Relaxed structures: P4/mcc TaTe4(100) on Pn-3m SiC2N4(100)

1 cell of TaTe4(100) on 1 of SiC2N4(100), with [001] along [010]; the film is strained by +1.3% and −3.3% in the plane and +0.0% along its normal. The learned potential PET-MAD placed the film on the substrate, for up to three pairs of terminations. DFT then relaxed up to 6 Å on each side of the interface, with the rest of the substrate held and the rest of the film rigid, and the same atoms of each slab alone.

The interface (12 C, 24 N, 6 Si, 4 Ta and 16 Te atoms), relaxed in r2SCAN+rVV10:
62
Lattice="6.6394 0 0 0 6.6394 0 0 0 44.8" pbc="T T F"
N 6.25 0.354 7.062
C 5.962 1.147 7.873
N 5.722 2.094 8.742
Si 4.474 2.384 9.693
N 3.151 1.415 9.924
C 2.099 1.264 10.516
N 4.364 3.817 10.552
C 5.108 4.778 10.696
N 5.747 5.762 10.881
N 1.057 1.089 11.071
Si 0.055 0.045 11.952
N 5.674 0.966 12.882
N 0.966 5.674 12.882
C 4.98 1.66 13.576
C 1.66 4.98 13.576
N 4.286 2.354 14.27
N 2.354 4.286 14.27
Si 3.32 3.32 15.235
N 2.354 2.354 16.201
N 4.286 4.286 16.201
C 1.66 1.66 16.895
C 4.98 4.98 16.895
N 0.966 0.966 17.589
N 5.674 5.674 17.589
Si 0 0 18.555
N 5.674 0.966 19.521
N 0.966 5.674 19.521
C 4.98 1.66 20.215
C 1.66 4.98 20.215
N 4.286 2.354 20.909
N 2.354 4.286 20.909
Si 3.152 3.154 21.852
N 2.051 2.021 22.422
C 1.695 1.05 23.035
N 3.927 3.986 23.106
C 4.683 4.837 23.488
N 1.318 0.041 23.579
N 5.392 5.732 23.919
Si 0.344 5.697 24.533
N 0.868 4.159 24.693
C 1.622 3.279 25.166
N 2.286 2.377 25.563
Te 0.204 0.477 26.787
Te 3.526 5.701 26.807
Te 3.542 1.744 27.995
Te 0.179 4.119 28.085
Ta 1.859 6.296 29.017
Ta 5.176 6.261 29.063
Te 0.197 1.828 29.957
Te 3.499 4.121 29.993
Te 3.518 0.632 31.17
Te 0.21 5.377 31.219
Te 0.188 0.738 33.398
Te 3.509 5.329 33.4
Te 3.511 1.911 34.639
Te 0.193 4.163 34.643
Ta 1.853 6.361 35.522
Ta 5.173 6.36 35.521
Te 0.189 1.851 36.614
Te 3.51 4.239 36.618
Te 0.19 5.747 37.749
Te 3.514 0.327 37.756

The strained slab of P4/mcc TaTe4(100) alone (4 Ta and 16 Te atoms), relaxed in r2SCAN+rVV10:
20
Lattice="6.6394 0 0 0 6.6394 0 0 0 24" pbc="T T F"
Te 0.043 0.993 6.463
Te 3.363 6.438 6.463
Te 3.362 2.536 7.658
Te 0.043 4.899 7.657
Ta 1.704 0.396 8.709
Ta 5.021 0.396 8.71
Te 0.043 2.58 9.628
Te 3.362 4.85 9.629
Te 3.361 1.355 10.866
Te 0.041 6.074 10.864
Te 0.027 1.42 13.032
Te 3.349 6.011 13.035
Te 3.351 2.593 14.274
Te 0.033 4.845 14.278
Ta 1.692 0.403 15.157
Ta 5.013 0.403 15.155
Te 0.029 2.533 16.249
Te 3.35 4.921 16.253
Te 3.354 1.009 17.391
Te 0.03 6.429 17.384
